Relaxed structures: Amm2 La4O4Se3(100) on Fm-3m GeTe(100)

2 cells of La4O4Se3(100) on 3 of GeTe(100), with [010] along [011]; the film is strained by +2.7% and −4.2% in the plane and +0.4% along its normal. The learned potential PET-MAD placed the film on the substrate, for up to three pairs of terminations. DFT then relaxed up to 6 Å on each side of the interface, with the rest of the substrate held and the rest of the film rigid, and the same atoms of each slab alone.

The strained slab of Amm2 La4O4Se3(100) alone (24 La, 24 O and 18 Se atoms), relaxed in r2SCAN+rVV10:
66
Lattice="4.2036 0 0 0 12.6107 0 0 0 40.32" pbc="T T F"
Se 0.009 3.477 7.354
O 0.009 0.047 7.584
La 2.111 1.175 7.622
La 2.11 5.191 9.274
O 0.009 6.176 9.481
La 0.009 11.424 9.525
O 2.111 12.535 9.551
Se 0.009 2.907 10.11
Se 2.111 9.123 10.231
La 0.009 7.144 11.54
O 2.11 5.92 11.575
La 2.111 1.011 11.678
O 0.009 12.325 11.659
Se 2.11 9.304 12.727
Se 0.009 2.965 12.753
O 2.11 0.02 13.797
O 0.008 6.325 13.797
La 2.111 5.123 13.855
La 0.009 11.428 13.855
O 0.01 0.05 15.883
La 2.111 1.173 15.883
Se 0.007 3.514 15.88
O 2.112 6.355 15.883
La 0.009 7.478 15.883
Se 2.109 9.82 15.88
La 2.11 5.12 17.915
La 0.008 11.426 17.915
O 2.11 0.018 17.972
O 0.008 6.323 17.972
Se 0.009 2.948 18.93
Se 2.111 9.253 18.93
La 2.112 0.929 20.168
O 2.114 5.991 20.169
La 0.01 7.234 20.168
O 0.012 12.297 20.169
Se 0.012 2.951 21.413
Se 2.113 9.256 21.413
O 2.11 0.02 22.368
La 2.111 5.123 22.427
O 0.008 6.325 22.368
La 0.009 11.428 22.427
O 0.01 0.05 24.455
La 2.111 1.173 24.454
Se 0.007 3.514 24.452
O 2.112 6.355 24.455
La 0.009 7.478 24.454
Se 2.109 9.82 24.452
O 2.11 0.018 26.544
La 2.11 5.12 26.487
O 0.008 6.323 26.544
La 0.008 11.426 26.487
Se 0.009 2.948 27.502
Se 2.111 9.253 27.502
La 0.01 7.325 28.64
O 2.114 6.025 28.663
O 0.011 12.228 28.749
La 2.111 0.843 28.777
Se 0.013 2.85 30.028
Se 2.112 9.232 30.145
La 2.113 5.106 30.792
O 0.011 6.234 30.757
O 2.111 12.498 30.837
La 0.006 11.499 31.049
O 2.115 6.341 32.726
La 0.009 7.466 32.694
Se 2.116 9.765 32.934
